Relaxed point defects in Ti5V4C6 (C2/m)

Each is one defect in a periodic cell, named by the atoms that it adds and removes. Nearby atoms may have rearranged, and its site needn't be the most stable one. Unless it was free, the lattice is the bulk crystal's, which may come from another functional.

One C vacancy (C53Ti45V36), relaxed in r2SCAN:
134
Lattice="0 8.9481 0 -7.7503 -4.474 -0.0108 6.0568 13.4221 21.5479" pbc="T T T"
Ti -5.167 -2.871 -0.007
Ti -5.167 -0.001 -0.007
Ti 0 0 0
Ti -2.583 1.603 -0.004
Ti -5.167 2.871 -0.008
Ti 0 2.87 0
Ti -2.583 4.474 -0.004
Ti 0 6.076 0
Ti -2.584 7.345 -0.003
C -6.875 -2.984 1.231
C -4.292 -1.491 1.234
C -4.291 1.49 1.234
C -6.875 2.983 1.231
C -1.708 2.983 1.238
C -1.708 5.964 1.238
Ti -3.488 0 2.527
Ti -6.071 4.473 2.524
Ti -0.905 4.473 2.53
Ti -5.974 -1.547 2.554
Ti -5.975 1.545 2.552
Ti -0.808 1.546 2.561
Ti -3.392 2.928 2.557
Ti -3.391 6.019 2.558
Ti -0.808 7.402 2.56
C -5.148 -0.001 3.823
C -2.567 1.492 3.824
C -5.15 2.981 3.82
C 0.017 2.981 3.827
C -2.564 4.473 3.826
C -5.151 5.965 3.819
C 0.017 5.966 3.827
C -2.566 7.456 3.824
C 0.019 8.947 3.829
V -4.29 1.487 4.906
V -1.706 2.987 4.911
V -4.288 4.473 4.86
V 0.877 4.473 4.866
V -1.704 5.961 4.909
V -4.29 7.46 4.906
V 0.879 7.459 4.913
V -1.707 8.946 4.865
V 0.879 10.435 4.915
V -3.426 2.981 7.106
V -3.422 5.965 7.129
V 1.745 5.967 7.122
V -0.836 7.456 7.111
V -0.839 10.441 7.118
V 1.745 11.937 7.112
V -0.832 4.482 7.161
V 1.745 8.938 7.164
V -3.432 8.952 7.158
C -5.149 2.98 8.201
C -2.559 4.472 8.205
C -5.153 5.964 8.199
C 0.019 5.967 8.208
C -2.565 7.462 8.205
C -5.148 8.95 8.202
C 0.014 8.95 8.206
C -2.561 10.446 8.202
C 0.021 11.926 8.204
Ti -1.67 8.914 9.434
Ti 0.892 10.488 9.436
Ti -1.752 11.918 9.435
Ti -4.216 4.47 9.483
Ti -1.737 6.031 9.488
Ti -4.329 7.397 9.484
Ti 0.844 7.41 9.488
Ti -4.313 10.493 9.48
Ti 0.936 13.418 9.487
C -3.43 5.966 10.761
C -0.847 7.516 10.769
C -3.379 11.902 10.765
C 1.686 11.902 10.772
C 1.737 14.914 10.776
Ti 0.044 6.031 12.049
Ti -2.538 7.41 12.049
Ti -2.63 4.47 12.05
Ti 2.635 7.397 12.054
Ti -0.023 8.914 12.103
Ti -2.585 10.488 12.101
Ti 2.62 10.493 12.057
Ti 0.058 11.918 12.102
Ti 2.523 13.418 12.054
C -1.713 5.967 13.329
C 0.871 7.462 13.332
C -1.708 8.95 13.331
C 3.455 8.95 13.335
C 0.868 10.446 13.335
C -1.715 11.926 13.333
C 3.455 11.929 13.336
C 0.865 13.42 13.332
C 3.459 14.912 13.338
V -3.438 5.967 14.415
V -0.857 7.456 14.426
V -3.438 8.938 14.373
V 1.739 8.952 14.379
V -0.855 10.441 14.419
V -3.439 11.937 14.425
V 1.733 11.929 14.431
V -0.861 13.431 14.376
V 1.729 14.913 14.408
V -2.573 7.459 16.624
V -2.573 10.435 16.622
V 2.596 10.435 16.631
V 0.013 11.935 16.626
V 0.011 14.909 16.628
V 2.596 16.408 16.631
V 0.014 8.946 16.672
V -2.57 13.421 16.671
V 2.595 13.422 16.677
C -1.713 8.947 17.708
C 0.873 10.44 17.713
C -1.711 11.929 17.71
C 3.457 11.93 17.717
C 0.87 13.421 17.712
C -1.711 14.914 17.71
C 3.457 14.913 17.718
C 0.872 16.404 17.713
C 3.454 17.896 17.714
Ti -0.885 10.494 18.976
Ti 1.698 11.876 18.981
Ti -0.789 13.421 19.007
Ti 4.377 13.421 19.013
Ti 1.698 14.967 18.98
Ti -0.885 16.35 18.977
Ti 4.281 16.35 18.984
Ti 1.794 17.896 19.01
Ti 4.282 19.441 18.985
C 0.014 11.931 20.299
C 0.015 14.912 20.299
C 5.182 14.912 20.306
C 2.599 16.405 20.303
C 2.598 19.386 20.303
C 5.182 20.879 20.306
